Relaxed surfaces of YbAuSn (P-6m2)

Miller indices refer to the conventional cell with roughly a = 4.7 Å, c = 10.8 Å. A slab's termination, or an adsorbate's site, needn't be the most stable one. Unless it was free, the lattice is the bulk crystal's, which may come from another functional.

A (10-13) slab (12 Au, 12 Sn and 12 Yb atoms), relaxed in r2SCAN+rVV10 with the first 18 atoms held:
36
Lattice="4.7036 0 0 2.3518 16.2602 0 0 0 24.5643" pbc="T T F"
Sn 2.352 13.234 10.307
Au 2.352 2.518 10.448
Sn 4.704 8.062 10.59
Yb 4.704 4.723 10.902
Yb 2.352 10.137 10.896
Yb 4.704 15.552 10.89
Au 2.352 6.719 11.118
Sn 4.704 1.497 11.344
Au 4.704 12.535 11.57
Sn 4.704 10.172 12.994
Au 2.352 15.716 13.136
Sn 2.352 5 13.277
Yb 2.352 1.661 13.589
Yb 4.704 7.076 13.583
Yb 2.352 12.491 13.577
Au 4.704 3.658 13.805
Sn 4.704 14.696 14.031
Au 2.352 9.474 14.257
Sn 2.352 0.405 7.863
Sn 2.352 11.296 7.862
Yb 4.704 2.469 8.148
Au 4.704 5.952 8.232
Yb 2.352 7.93 8.249
Yb 4.704 13.362 8.151
Sn 2.352 4.648 8.589
Au 4.704 10.1 8.739
Au 2.352 15.645 8.91
Sn 2.352 7.136 15.763
Au 4.704 12.588 15.771
Sn 4.704 1.954 16.144
Au 2.352 0.539 16.173
Yb 2.352 14.805 16.249
Yb 2.352 4.022 16.31
Yb 4.704 9.449 16.292
Au 4.704 6.011 16.413
Sn 2.352 11.482 16.685

A (11-20) slab (15 Au, 15 Sn and 15 Yb atoms), relaxed in r2SCAN+rVV10:
45
Lattice="8.1469 0 0 0 10.7266 0 0 0 24.6472" pbc="T T F"
Sn 2.677 2.417 7.25
Sn 5.373 5.363 7.338
Sn 2.677 8.31 7.25
Au 2.687 5.363 7.75
Yb 0.556 0 7.822
Au 5.286 2.197 7.836
Yb 8.029 3.624 7.773
Yb 8.029 7.103 7.773
Au 5.286 8.53 7.836
Yb 3.863 0 9.545
Au 1.477 2.057 9.911
Au 6.646 5.363 9.881
Au 1.477 8.67 9.911
Sn 6.842 1.519 9.954
Sn 1.253 5.363 10.046
Sn 6.842 9.208 9.954
Yb 4.08 3.603 10.065
Yb 4.08 7.124 10.065
Yb 0.1 0 12.324
Sn 2.818 1.524 12.324
Au 5.509 2.001 12.324
Yb 0.021 3.487 12.324
Au 2.752 5.363 12.324
Sn 5.499 5.363 12.324
Yb 0.021 7.239 12.324
Au 5.509 8.725 12.324
Sn 2.818 9.202 12.324
Yb 4.08 3.603 14.582
Sn 1.253 5.363 14.601
Yb 4.08 7.124 14.582
Sn 6.842 1.519 14.693
Au 1.477 2.057 14.736
Au 1.477 8.67 14.736
Sn 6.842 9.208 14.693
Au 6.646 5.363 14.766
Yb 3.863 0 15.102
Yb 0.556 0 16.825
Au 5.286 2.197 16.811
Au 5.286 8.53 16.811
Yb 8.029 3.624 16.874
Au 2.687 5.363 16.898
Yb 8.029 7.103 16.874
Sn 5.373 5.363 17.309
Sn 2.677 2.417 17.397
Sn 2.677 8.31 17.397

A (21-33) slab (24 Au, 24 Sn and 24 Yb atoms), relaxed in r2SCAN+rVV10 with the first 31 atoms held:
72
Lattice="11.7125 0 0 -0.9445 12.4087 0 0 0 25.8031" pbc="T T F"
Yb 9.824 0.748 10.758
Yb 5.612 4.884 10.761
Yb 1.378 9.02 10.755
Au 6.967 7.662 10.875
Sn 3.023 11.819 10.994
Au 0.024 3.568 11.113
Au 3.023 6.47 11.937
Sn 10.344 10.593 11.862
Sn 7.414 2.347 12.011
Yb 1.378 0.996 12.169
Yb 8.879 5.133 12.172
Yb 4.667 9.27 12.175
Au 6.022 12.047 12.289
Sn 3.023 3.796 12.408
Au 10.792 7.953 12.527
Sn 10.344 2.57 13.276
Sn 6.47 6.733 13.425
Au 2.078 10.856 13.351
Yb 4.667 1.247 13.59
Yb 0.434 5.382 13.583
Yb 7.935 9.519 13.586
Au 6.022 4.024 13.703
Sn 2.078 8.181 13.822
Au 9.847 12.339 13.941
Sn 9.4 6.956 14.69
Au 2.078 2.833 14.765
Sn 5.525 11.118 14.839
Yb 7.935 1.495 15
Yb 3.723 5.632 15.004
Yb -0.511 9.767 14.997
Au 5.078 8.41 15.117
Sn 1.223 9.888 7.532
Sn 9.358 1.514 7.555
Yb 3.203 0.415 8.031
Sn 5.273 2.861 8.015
Au 4.952 5.506 8.056
Yb 6.293 8.779 8.112
Yb 10.457 4.265 8.213
Au 8.102 11.367 8.298
Au 0.941 7.366 8.449
Sn 0.472 1.778 8.881
Au 3.773 10.226 8.916
Sn 8.117 6.068 8.96
Yb 9.931 8.87 9.072
Yb 6.585 0.327 9.303
Yb 2.34 4.472 9.315
Au 7.854 3.187 9.402
Sn 3.724 7.492 9.374
Au -0.026 11.486 9.594
Sn 11.223 6.21 10.441
Au 4.083 2.136 10.475
Sn 7.471 10.308 10.684
Sn 1.858 0.192 15.102
Au 9.599 4.272 15.28
Sn 8.698 11.284 16.271
Yb 11.2 1.919 16.436
Sn 5.715 3.156 16.424
Au 1.288 7.342 16.354
Yb 2.747 10.223 16.447
Yb 6.886 6.232 16.602
Au 5.467 0.371 16.72
Sn 1.351 4.518 16.919
Au 8.943 8.589 16.869
Au 0.182 11.459 17.424
Yb 3.048 1.819 17.573
Yb 10.442 6.056 17.638
Yb 6.239 9.98 17.638
Au 8.672 0.933 17.703
Sn 8.358 3.604 17.719
Au 4.096 4.938 17.672
Sn 4.023 7.646 17.7
Sn -0.189 8.936 18.229

A (10-12) slab (12 Au, 12 Sn and 12 Yb atoms), relaxed in r2SCAN+rVV10 with the first 13 atoms held:
36
Lattice="4.7036 0 0 0 13.4696 0 0 0 27.1343" pbc="T T F"
Au 0 0.02 11.046
Au 2.352 7.7 11.763
Au 2.352 3.45 11.945
Yb 0 5.701 11.95
Sn 0 11.459 12.913
Yb 2.352 0.377 13.022
Sn 0 2.629 13.026
Yb 0 8.542 14.108
Sn 2.352 6.447 14.221
Au 2.352 11.026 14.29
Au 0 5.237 15.007
Au 0 0.986 15.189
Yb 2.352 3.237 15.194
Sn 2.352 11.327 7.587
Yb 0 13.359 7.603
Au 2.352 2.458 8.159
Yb 2.352 8.16 8.62
Au 0 10.359 8.657
Au 0 6.249 9.097
Sn 2.352 4.942 9.381
Sn 2.352 0.202 9.638
Yb 0 2.817 9.873
Sn 0 8.693 10.794
Yb 2.352 10.819 10.909
Sn 2.352 9.03 16.179
Sn 2.352 0.189 16.337
Yb 0 11.421 16.25
Yb 2.352 6.11 17.339
Au 0 8.573 17.52
Sn 0 4.052 17.724
Au 2.352 2.665 17.969
Au 2.352 11.897 18.422
Yb 0 0.719 18.476
Sn 0 6.541 19.475
Yb 2.352 8.854 19.531
Sn 0 10.966 19.488

A (21-31) slab (21 Au, 21 Sn and 21 Yb atoms), relaxed in r2SCAN+rVV10 with the first 24 atoms held:
63
Lattice="11.7125 0 0 -4.7223 11.5138 0 0 0 25.6967" pbc="T T F"
Sn 4.912 1.054 10.922
Sn 7.414 4.962 10.949
Yb -0.511 9.398 11.175
Au 7.911 2.284 11.387
Sn -1.368 6.164 11.403
Yb 2.779 10.747 11.685
Au 2.078 7.578 11.938
Au 0.024 3.853 11.981
Yb 10.768 0.573 12.192
Sn 3.023 5.083 12.446
Sn 5.525 8.991 12.473
Yb 2.323 1.913 12.699
Au 6.022 6.313 12.911
Sn -3.257 10.193 12.927
Yb 5.612 3.262 13.209
Au 4.912 0.093 13.462
Au -1.865 7.882 13.505
Yb 8.879 4.602 13.716
Sn 8.358 1.507 13.997
Sn 1.134 9.112 13.97
Yb 0.434 5.942 14.223
Au 4.133 10.342 14.435
Sn -0.424 2.708 14.451
Yb 3.723 7.292 14.733
Sn 4.219 4.384 7.717
Sn 6.598 8.213 7.757
Yb 6.932 11.214 7.888
Sn -2.196 9.57 8.138
Yb 3.232 1.319 8.304
Au 6.608 5.572 8.424
Yb 6.562 2.501 8.688
Au -0.732 7.42 9.082
Au 1.146 10.865 9.084
Yb 9.745 4.123 9.171
Sn 2.015 8.326 9.155
Sn 9.246 0.941 9.313
Yb 1.511 5.232 9.608
Sn 0.452 2.181 9.746
Au 5.254 9.754 9.842
Yb 4.61 6.784 10.149
Au 4.015 3.593 10.39
Au -2.933 11.236 10.414
Yb 7.968 8.078 10.597
Au 0.831 0.331 15.036
Au 2.937 4.185 15.065
Yb 6.926 8.782 15.235
Sn 4.079 1.653 15.551
Sn 6.644 5.564 15.597
Yb -1.489 10.033 15.687
Au 6.826 2.78 15.928
Sn -2.28 6.694 16.092
Yb 1.855 11.277 16.234
Au 1.227 7.961 16.383
Au -0.674 4.5 16.505
Yb 9.575 1.698 16.894
Yb 1.463 2.43 17.202
Au 5.224 7.31 17.165
Sn 4.52 9.933 17.219
Sn 1.84 5.55 17.372
Yb 4.69 4.126 17.616
Au -3.201 8.739 17.609
Sn -4.495 11.098 17.702
Au 3.894 1.45 18.355

A (10-13) slab (24 Au, 24 Sn and 24 Yb atoms), relaxed in r2SCAN+rVV10 with the first 32 atoms held:
72
Lattice="9.4072 0 0 2.3518 16.2602 0 0 0 25.9887" pbc="T T F"
Sn 4.704 10.172 11.732
Sn 9.407 10.172 11.732
Au 2.352 15.716 11.873
Au 7.055 15.716 11.873
Sn 2.352 5 12.014
Sn 7.055 5 12.014
Yb 2.352 1.661 12.327
Yb 7.055 1.661 12.327
Yb 4.704 7.076 12.321
Yb 9.407 7.076 12.321
Yb 2.352 12.491 12.315
Yb 7.055 12.491 12.315
Au 4.704 3.658 12.543
Au 9.407 3.658 12.543
Sn 4.704 14.696 12.769
Sn 9.407 14.696 12.769
Au 2.352 9.474 12.994
Au 7.055 9.474 12.994
Sn 2.352 7.111 14.419
Sn 7.055 7.111 14.419
Au 4.704 12.655 14.56
Au 9.407 12.655 14.56
Sn 4.704 1.939 14.701
Sn 9.407 1.939 14.701
Yb 2.352 4.015 15.008
Yb 7.055 4.015 15.008
Yb 4.704 9.43 15.002
Yb 9.407 9.43 15.002
Yb 2.352 14.86 15.014
Yb 7.055 14.86 15.014
Au 2.352 0.596 15.23
Au 7.055 0.596 15.23
Au 2.35 15.725 8.152
Sn 2.352 13.208 9.016
Sn 7.055 13.476 9.201
Sn 4.722 8.193 9.278
Sn 9.388 8.196 9.277
Yb 2.352 10.149 9.58
Yb 7.055 10.258 9.578
Yb 4.815 15.576 9.636
Yb 9.295 15.576 9.639
Au 2.346 2.878 9.666
Au 7.063 2.906 9.679
Yb 4.697 4.863 9.675
Yb 9.415 4.87 9.662
Sn 9.404 1.565 9.868
Sn 4.707 1.608 10.007
Au 2.351 7.011 10.149
Au 7.056 7.007 10.152
Au 4.703 12.55 10.316
Au 9.407 12.553 10.319
Sn 2.351 11.634 15.51
Sn 7.056 11.636 15.512
Au 4.723 6.413 15.738
Au 9.387 6.423 15.744
Sn 4.537 4.021 17.205
Sn 9.569 4.024 17.187
Au 2.351 9.534 17.238
Au 7.056 9.524 17.225
Au 2.366 13.739 17.593
Au 7.041 13.733 17.592
Sn 9.406 15.12 17.58
Sn 4.705 15.179 17.599
Yb 9.351 0.95 17.705
Yb 4.759 0.95 17.701
Yb 2.357 6.417 17.699
Yb 7.049 6.364 17.713
Yb 9.408 11.744 17.702
Yb 4.702 11.759 17.701
Au 7.054 3.226 17.821
Sn 4.709 8.425 18.124
Sn 9.402 8.417 18.124

A (11-21) slab (30 Au, 30 Sn and 30 Yb atoms), relaxed in r2SCAN+rVV10 with the first 32 atoms held:
90
Lattice="11.7125 0 0 6.0458 15.2766 0 0 0 26.7262" pbc="T T F"
Yb 4.667 6.076 11.45
Yb 13.547 13.714 11.45
Au 7.911 1.486 11.767
Au 5.078 9.125 11.767
Sn 7.414 4.198 11.872
Sn 16.293 11.837 11.872
Yb 7.935 7.288 12.214
Yb 16.814 14.926 12.214
Sn 10.344 5.285 12.557
Sn 7.511 12.924 12.557
Au 11.736 2.905 12.662
Au 8.903 10.543 12.662
Yb 2.323 0.862 12.979
Yb 11.202 8.5 12.979
Sn 3.023 4.018 13.363
Au 13.791 6.564 13.363
Sn 11.902 11.656 13.363
Au 10.958 14.202 13.363
Yb 5.612 2.082 13.748
Yb 14.491 9.72 13.748
Au 6.022 5.13 14.064
Au 14.901 12.769 14.064
Sn 8.358 0.204 14.169
Sn 5.525 7.842 14.169
Yb 8.879 3.294 14.512
Yb 6.046 10.932 14.512
Sn 11.289 1.291 14.854
Sn 8.455 8.929 14.854
Au 9.847 6.549 14.959
Au 7.014 14.187 14.959
Yb 12.146 4.506 15.276
Yb 9.313 12.144 15.276
Sn 9.026 13.663 7.73
Sn 12.054 6.097 7.81
Yb 5.994 14.574 8.059
Au 12.45 3.505 8.315
Au 9.562 11.116 8.355
Sn 4.252 4.442 8.484
Sn 13.155 12.132 8.517
Yb 3.114 1.414 8.576
Yb 11.972 9.123 8.553
Au 11.594 14.341 8.847
Au 2.886 6.73 8.906
Yb 6.526 2.364 9.233
Yb 15.455 9.992 9.18
Sn 9.249 0.685 9.448
Sn 6.47 8.257 9.42
Au 6.769 5.494 9.543
Au 15.727 13.019 9.455
Yb 9.775 4.027 9.679
Yb 6.971 11.421 9.813
Sn 12.078 1.613 10.236
Sn 9.257 9.131 10.19
Au 10.898 6.852 10.311
Au 7.974 14.467 10.312
Yb 10.311 12.465 10.746
Yb 13.152 4.821 10.768
Au 4.013 3.076 10.992
Au 12.928 10.731 10.995
Sn 4.894 0.444 11.089
Sn 13.764 8.1 11.074
Sn 12.786 7.72 15.634
Sn 3.964 0.115 15.661
Au 2.886 2.67 15.738
Au 11.722 10.275 15.731
Yb 3.702 5.685 15.972
Yb 12.581 13.282 15.962
Au 6.904 1.026 16.409
Au 4.182 8.718 16.422
Sn 6.66 3.831 16.528
Sn 15.496 11.568 16.494
Yb 6.917 7.054 16.904
Yb 15.656 14.9 17.053
Au 10.918 2.7 17.175
Sn 9.34 4.972 17.303
Au 8.134 10.179 17.288
Sn 6.542 12.716 17.284
Yb 1.441 0.505 17.492
Yb 10.305 8.043 17.555
Au 10.224 13.785 17.82
Au 13.229 6.265 17.879
Yb 13.527 9.621 18.13
Yb 4.629 2.065 18.192
Sn 1.767 3.577 18.219
Sn 10.685 11.156 18.243
Au 5.143 5.141 18.37
Au 13.974 12.756 18.411
Yb 5.61 10.085 18.669
Sn 12.571 14.973 18.904
Sn 3.894 7.422 19.007

A (21-33) slab (24 Au, 24 Sn and 24 Yb atoms), relaxed in r2SCAN+rVV10 with the first 27 atoms held:
72
Lattice="11.7125 0 0 -0.9445 12.4087 0 0 0 26.4339" pbc="T T F"
Sn 10.344 2.57 11.198
Sn 6.47 6.733 11.346
Au 2.078 10.856 11.272
Yb 4.667 1.247 11.511
Yb 0.434 5.382 11.505
Yb 7.935 9.519 11.508
Au 6.022 4.024 11.625
Sn 2.078 8.181 11.743
Au 9.847 12.339 11.862
Sn 9.4 6.956 12.612
Au 2.078 2.833 12.686
Sn 5.525 11.118 12.76
Yb 7.935 1.495 12.922
Yb 3.723 5.632 12.925
Yb -0.511 9.767 12.919
Au 5.078 8.41 13.039
Sn 2.078 0.158 13.158
Au 9.847 4.315 13.276
Sn 8.455 11.341 14.026
Au 1.134 7.218 14.1
Sn 5.525 3.095 14.175
Yb 11.202 1.744 14.333
Yb 6.99 5.881 14.336
Yb 2.779 10.018 14.339
Au 5.078 0.386 14.453
Sn 1.134 4.544 14.572
Au 8.903 8.701 14.69
Au 0.324 11.677 8.02
Sn 0.306 6.194 8.256
Sn 7.457 10.414 8.29
Sn 3.052 11.702 8.648
Yb 9.702 0.765 8.767
Au 4.187 1.966 8.843
Yb 5.386 5.136 8.819
Yb 1.335 9.053 8.762
Au 7.13 7.841 9.006
Au -0.008 3.709 9.172
Sn 10.18 10.502 9.644
Sn 7.198 2.438 9.677
Au 2.906 6.609 9.688
Yb 8.984 5.242 9.845
Yb 4.67 9.268 10.023
Sn 2.824 3.904 10.122
Yb 1.403 1.041 10.196
Au 6.196 12.057 10.246
Au 10.759 7.827 10.333
Sn 8.39 3.298 15.386
Sn 4.434 7.379 15.466
Au 0.096 11.744 15.535
Yb 10.296 6.051 15.644
Yb 2.775 1.976 15.655
Yb 6.165 10.035 15.811
Au 4.077 4.687 15.946
Sn 0.001 9.022 15.851
Au 8.607 0.654 15.951
Au 0.311 3.706 17.096
Sn 3.923 11.858 17.146
Yb 1.723 6.546 17.217
Sn 7.965 7.769 17.211
Au 3.404 9.124 17.246
Yb 9.303 10.744 17.207
Yb 5.938 2.532 17.34
Au 8 4.999 17.502
Sn 0.429 0.948 17.735
Au 10.779 7.886 18.092
Yb 5.358 6.276 18.218
Au 3.208 1.245 18.347
Yb 9.449 2.411 18.336
Yb 1.141 10.653 18.304
Sn 6.56 12.211 18.335
Sn 3.031 3.949 18.475
Sn 10.523 5.349 18.914

A (31-41) slab (30 Au, 30 Sn and 30 Yb atoms), relaxed in r2SCAN+rVV10 with the first 33 atoms held:
90
Lattice="11.7125 0 0 5.1013 15.6174 0 0 0 26.2883" pbc="T T F"
Au 7.911 2.641 11.146
Au 13.791 7.963 11.178
Yb 9.313 13.859 11.364
Au 11.736 4.26 11.584
Sn 5.525 9.422 11.572
Yb 12.602 15.251 11.741
Sn 3.023 5.53 11.927
Sn 8.455 10.662 11.907
Yb 10.768 1.017 12.114
Au 6.022 6.799 12.27
Au 11.902 12.121 12.301
Yb 2.323 2.4 12.488
Au 9.847 8.418 12.707
Sn 15.349 13.581 12.696
Yb 5.612 3.792 12.864
Sn 6.567 14.821 13.031
Sn 12.846 9.688 13.051
Yb 8.879 5.175 13.238
Au 4.912 0.663 13.425
Au 4.133 10.958 13.394
Yb 12.146 6.558 13.611
Sn 8.358 2.122 13.819
Au 7.958 12.577 13.831
Yb 3.723 7.951 13.988
Sn 11.289 3.362 14.154
Sn 10.958 13.847 14.174
Yb 6.99 9.334 14.361
Au 3.023 4.821 14.549
Au 13.957 15.116 14.517
Yb 10.257 10.717 14.735
Sn 6.47 6.28 14.943
Au 0.968 1.118 14.955
Yb 13.547 12.109 15.111
Sn 4.677 12.348 8.099
Yb 16.582 15.56 8.14
Yb 3.41 1.047 8.167
Au 12.821 10.762 8.208
Sn 7.297 13.762 8.244
Au 9.752 8.298 8.43
Sn 14.14 8.492 8.354
Au 7.044 7.76 8.546
Au 9.749 12.855 8.622
Yb 6.305 3.114 8.691
Yb 7.826 10.551 8.719
Au 4.9 9.74 8.931
Sn 8.693 0.884 8.991
Au 11.198 15.504 9.043
Yb 13.021 5.691 9.215
Yb 9.866 3.766 9.33
Sn 0.931 2.513 9.495
Yb 4.629 6.728 9.582
Sn 12.222 12.982 9.588
Au 3.619 3.782 9.733
Au 14.918 14.043 10.002
Sn 7.514 5.556 10.312
Yb 11.176 9.798 10.33
Au 1.836 0.012 10.463
Yb 14.532 11.014 10.618
Sn 10.286 6.619 10.66
Sn 4.855 1.457 10.869
Yb 6.023 12.528 11.062
Sn 9.368 7.495 15.243
Sn 3.77 2.336 15.301
Yb 5.061 13.656 15.489
Au 7.214 3.738 15.664
Au 12.778 8.989 15.694
Yb 8.371 14.869 15.751
Au 10.494 5.147 16.032
Sn 4.811 10.474 16.134
Yb 6.527 0.704 16.389
Sn 7.578 11.637 16.526
Yb 9.733 2.178 16.669
Sn 2.291 6.548 16.657
Au 4.908 7.718 16.732
Au 10.904 13.162 16.809
Yb 1.223 3.508 16.987
Au 9.157 9.483 17.121
Yb 4.782 4.634 17.209
Sn 14.324 14.853 17.375
Au 15.068 12.295 17.524
Sn 0.365 0.471 17.687
Au 4.022 1.226 17.82
Yb 7.656 6.829 17.811
Sn 11.642 10.691 17.791
Yb 11.263 7.468 17.889
Au 6.842 13.811 17.948
Yb 14.471 9.336 18.144
Sn 7.412 3.538 18.444
Sn 10.044 4.675 18.734
Sn 9.468 14.305 18.841

A (21-32) slab (21 Au, 21 Sn and 21 Yb atoms), relaxed in r2SCAN+rVV10 with the first 22 atoms held:
63
Lattice="11.7125 0 0 3.7778 11.8573 0 0 0 25.1057" pbc="T T F"
Au 4.746 10.616 10.663
Au 9.8 4.341 10.99
Au 4.912 0.301 11.073
Yb 7.501 2.275 11.075
Sn 2.41 5.763 11.514
Yb 5.156 7.686 11.564
Sn 7.745 9.66 11.566
Yb 10.768 1.234 12.06
Au 1.912 3.122 12.142
Sn 12.136 11.06 12.111
Au 10.745 8.705 12.47
Au 5.856 4.665 12.553
Yb 8.445 6.638 12.555
Yb 2.323 0.193 13.044
Sn 4.912 2.167 13.046
Sn 3.354 10.126 12.994
Yb 11.713 5.598 13.539
Sn 9.303 3.567 13.591
Au 2.857 7.486 13.622
Au 7.911 1.211 13.95
Au 6.801 9.028 14.033
Yb 9.39 11.002 14.035
Sn 13.149 9.768 7.387
Yb 15.318 11.855 7.855
Au 3.205 1.509 8.072
Yb 9.322 5.607 8.228
Sn 5.798 0.72 8.34
Au 11.948 7.528 8.268
Sn 4.305 8.887 8.302
Au 6.935 3.167 8.468
Yb 7.038 10.489 8.633
Sn 9.999 2.488 8.922
Yb 12.627 4.44 9.077
Au 3.879 6.395 9.327
Au 12.78 11.738 9.5
Au 8.006 7.817 9.59
Yb 10.389 9.755 9.561
Sn 6.621 5.46 9.879
Sn 1.373 1.476 10.019
Yb 4.268 3.325 10.138
Yb 13.681 8.792 10.485
Sn 11.161 6.688 10.695
Sn 12.181 2.61 14.429
Yb 3.277 4.537 14.457
Sn 5.804 6.579 14.505
Au 11.429 0.055 15.019
Yb 12.655 9.974 15.101
Sn 10.386 7.8 15.247
Au 8.799 5.494 15.452
Au 3.9 1.606 15.565
Yb 6.472 3.477 15.619
Yb 4.211 9.055 16.013
Sn 13.279 7.015 16.107
Sn 7.016 10.787 16.244
Au 12.825 4.325 16.428
Yb 9.922 2.91 16.616
Au 9.807 10.111 16.615
Sn 7.539 0.6 16.688
Au 4.807 5.699 16.834
Yb 7.599 7.729 16.854
Yb 1.396 1.246 17.271
Sn 14.039 11.648 17.516
Sn 3.521 3.512 17.699

A (21-32) slab (21 Au, 21 Sn and 21 Yb atoms), relaxed in r2SCAN+rVV10 with the first 21 atoms held:
63
Lattice="11.7125 0 0 3.7778 11.8573 0 0 0 25.2715" pbc="T T F"
Sn 13.178 6.997 11.104
Yb 4.212 8.92 11.154
Sn 6.801 10.894 11.156
Yb 9.824 2.468 11.649
Sn 7.414 0.437 11.701
Au 12.68 4.356 11.732
Au 4.912 5.898 12.142
Yb 7.501 7.872 12.145
Au 9.8 9.939 12.06
Yb 1.378 1.427 12.634
Sn 3.967 3.401 12.636
Sn 14.122 11.36 12.584
Yb 10.768 6.831 13.129
Sn 8.358 4.8 13.181
Au 13.625 8.72 13.212
Au 6.967 2.445 13.539
Yb 4.667 0.379 13.625
Au 5.856 10.262 13.622
Sn 11.289 3.867 14.064
Yb 2.323 5.79 14.113
Sn 4.912 7.764 14.116
Au 10.875 8.428 7.682
Sn 5.207 1.789 7.971
Yb 8.318 6.84 8.032
Sn 4.037 9.91 7.958
Au 5.74 4.4 8.065
Yb 2.347 0.389 8.306
Sn 9.324 3.561 8.554
Yb 11.708 5.696 8.655
Au 2.836 7.667 8.878
Au 6.643 9.188 9.038
Yb 9.298 10.759 9.137
Au 7.713 1.378 9.176
Sn 5.518 6.697 9.443
Sn 12.145 2.672 9.462
Yb 3.223 4.356 9.669
Yb 12.846 10.179 9.763
Au 3.786 11.783 10.184
Sn 10.354 7.956 10.356
Au 4.109 1.537 10.593
Au 9.128 5.473 10.62
Yb 6.588 3.634 10.702
Yb 11.729 11.255 14.631
Au 10.514 1.3 14.67
Sn 9.395 9.11 14.713
Au 7.914 6.742 15.046
Au 2.922 2.824 15.13
Yb 5.564 4.593 15.133
Yb 3.348 10.29 15.505
Sn 12.322 8.099 15.611
Sn 2.3 0.19 15.839
Yb 8.884 3.94 16.215
Au 8.855 11.318 16.24
Sn 6.558 1.762 16.301
Au 11.782 5.401 16.26
Yb 6.663 9.059 16.495
Au 4.374 6.768 16.613
Yb 12.184 2.495 16.949
Sn 9.353 1.024 17.246
Sn 2.663 4.757 17.193
Au 12.644 10.26 17.165
Yb 9.85 7.294 17.344
Sn 6.933 6.128 17.673

A (10-11) slab (18 Au, 18 Sn and 18 Yb atoms), relaxed in r2SCAN+rVV10 with the first 22 atoms held:
54
Lattice="9.4072 0 0 2.3518 11.474 0 0 0 26.6643" pbc="T T F"
Au 4.704 3.086 11.428
Au 9.407 3.086 11.428
Au 4.704 11.016 11.535
Au 9.407 11.016 11.535
Yb 2.352 8.582 12.063
Yb 7.055 8.582 12.063
Sn 2.352 2.604 12.697
Sn 7.055 2.604 12.697
Sn 4.704 6.604 12.764
Sn 9.407 6.604 12.764
Yb 4.704 0.443 13.329
Yb 9.407 0.443 13.329
Au 2.352 5.665 13.86
Au 7.055 5.665 13.86
Sn 4.704 9.595 13.9
Sn 9.407 9.595 13.9
Yb 4.704 3.8 14.604
Yb 9.407 3.8 14.604
Au 2.352 1.64 15.236
Au 7.055 1.64 15.236
Au 2.352 9.57 15.343
Au 7.055 9.57 15.343
Au 4.757 1.401 8.082
Au 9.353 1.391 8.078
Au 2.35 4.743 8.156
Yb 4.619 9.755 8.408
Yb 9.492 9.788 8.38
Sn 4.902 4.11 8.702
Sn 9.209 4.096 8.689
Sn 2.344 7.678 8.72
Sn 7.062 7.926 8.805
Yb 2.362 1.989 9.606
Yb 7.048 1.949 9.679
Sn 7.048 10.917 9.993
Au 4.708 7.211 10.103
Au 9.402 7.24 10.115
Sn 2.358 10.997 10.062
Yb 7.061 5.262 10.812
Yb 2.347 5.243 10.918
Yb 4.695 7.231 15.877
Yb 9.418 7.215 15.869
Sn 4.725 1.124 16.669
Sn 9.387 1.114 16.66
Sn 2.358 5.426 16.778
Sn 7.052 5.446 16.756
Yb 9.406 10.423 17.129
Yb 4.705 10.456 17.233
Au 4.705 4.2 17.401
Au 9.408 4.219 17.399
Sn 2.351 8.245 17.834
Sn 7.058 8.244 17.83
Yb 2.346 2.516 18.217
Yb 7.064 2.593 18.154
Au 2.327 0.201 19.793
